Relaxed surfaces of Ag3Al4 (R-3m)

Miller indices refer to the conventional cell with roughly a = 3.0 Å, c = 47.0 Å. A slab's termination, or an adsorbate's site, needn't be the most stable one. Unless it was free, the lattice is the bulk crystal's, which may come from another functional.

A (10-17) slab (15 Ag and 20 Al atoms), relaxed in r2SCAN+D4:
35
Lattice="2.9196 0 0 -1.4598 16.4987 0 0 0 23.9017" pbc="T T F"
Ag 1.46 1.522 7.237
Ag 0 4.069 7.172
Al 1.46 6.38 7.228
Ag 1.46 11.051 7.199
Al 0 8.764 7.337
Al 0 13.386 7.252
Al 1.46 15.756 7.321
Ag 0 2.469 9.589
Ag 1.46 4.984 9.582
Al 0 7.269 9.614
Ag 0 11.962 9.617
Al 1.46 14.296 9.622
Al 1.46 0.187 9.656
Al 1.46 9.653 9.669
Ag 1.46 3.379 11.941
Al 1.46 8.175 11.939
Al 0 15.225 11.93
Al 0 1.091 11.962
Ag 0 5.887 11.961
Al 0 10.54 11.971
Ag 1.46 12.882 11.951
Al 0 9.079 14.245
Al 1.46 16.111 14.233
Al 1.46 1.997 14.288
Ag 0 4.282 14.319
Ag 1.46 6.797 14.312
Al 1.46 11.468 14.28
Ag 0 13.803 14.285
Al 1.46 0.502 16.564
Al 1.46 10.009 16.581
Al 0 12.379 16.649
Al 0 2.886 16.674
Ag 1.46 5.197 16.729
Ag 0 7.744 16.665
Ag 1.46 14.713 16.703

A (10-14) slab (15 Ag and 20 Al atoms), relaxed in r2SCAN+D4:
35
Lattice="2.9196 0 0 0 15.7723 0 0 0 26.431" pbc="T T F"
Ag 0 7.361 7.33
Al 1.46 9.582 7.584
Al 0 11.868 8.055
Ag 1.46 14.126 8.235
Al 0 0.626 8.621
Al 1.46 2.938 9.036
Ag 0 5.183 9.195
Ag 1.46 7.71 9.724
Al 0 10.005 10.075
Al 1.46 12.361 10.494
Ag 0 14.656 10.769
Al 1.46 1.195 11.113
Al 0 3.549 11.473
Ag 1.46 5.791 11.776
Ag 0 8.298 12.173
Al 1.46 10.573 12.523
Al 0 12.909 12.901
Ag 1.46 15.232 13.215
Al 0 1.783 13.53
Al 1.46 4.118 13.908
Ag 0 6.393 14.258
Ag 1.46 8.9 14.655
Al 0 11.142 14.958
Al 1.46 13.497 15.318
Ag 0 0.035 15.662
Al 1.46 2.33 15.937
Al 0 4.686 16.356
Ag 1.46 6.981 16.707
Ag 0 9.509 17.236
Al 1.46 11.753 17.395
Al 0 14.066 17.81
Ag 1.46 0.566 18.196
Al 0 2.823 18.376
Al 1.46 5.109 18.847
Ag 0 7.331 19.101

A (1 0 -1 10) slab (15 Ag and 20 Al atoms), relaxed in r2SCAN+D4:
35
Lattice="2.9196 0 0 0 17.5623 0 0 0 25.0982" pbc="T T F"
Ag 0 5.607 7.301
Al 1.46 3.395 7.574
Al 0 1.08 7.827
Ag 1.46 16.338 8.092
Al 0 14.102 8.541
Al 1.46 11.744 8.738
Ag 0 9.487 8.935
Ag 1.46 7.036 9.314
Al 0 4.731 9.811
Al 1.46 2.336 10.06
Ag 0 0.006 10.359
Al 1.46 15.283 10.736
Al 0 12.91 11.001
Ag 1.46 10.644 11.262
Ag 0 8.17 11.574
Al 1.46 5.899 11.915
Al 0 3.533 12.215
Ag 1.46 1.213 12.549
Al 0 16.456 12.884
Al 1.46 14.09 13.183
Ag 0 11.819 13.524
Ag 1.46 9.345 13.836
Al 0 7.079 14.097
Al 1.46 4.706 14.362
Ag 0 2.421 14.739
Al 1.46 0.091 15.039
Al 0 15.258 15.288
Ag 1.46 12.953 15.784
Ag 0 10.502 16.163
Al 1.46 8.245 16.36
Al 0 5.887 16.557
Ag 1.46 3.651 17.006
Al 0 1.347 17.271
Al 1.46 16.594 17.524
Ag 0 14.382 17.797

A (0001) slab (3 Ag and 4 Al atoms), relaxed in r2SCAN+D4:
7
Lattice="2.9196 0 0 -1.4598 2.5284 0 0 0 27.4481" pbc="T T F"
Ag 0 0 7.102
Al 0 1.686 9.266
Al 1.46 0.843 11.503
Ag 0 0 13.724
Al 0 1.686 15.945
Al 1.46 0.843 18.182
Ag 0 0 20.346
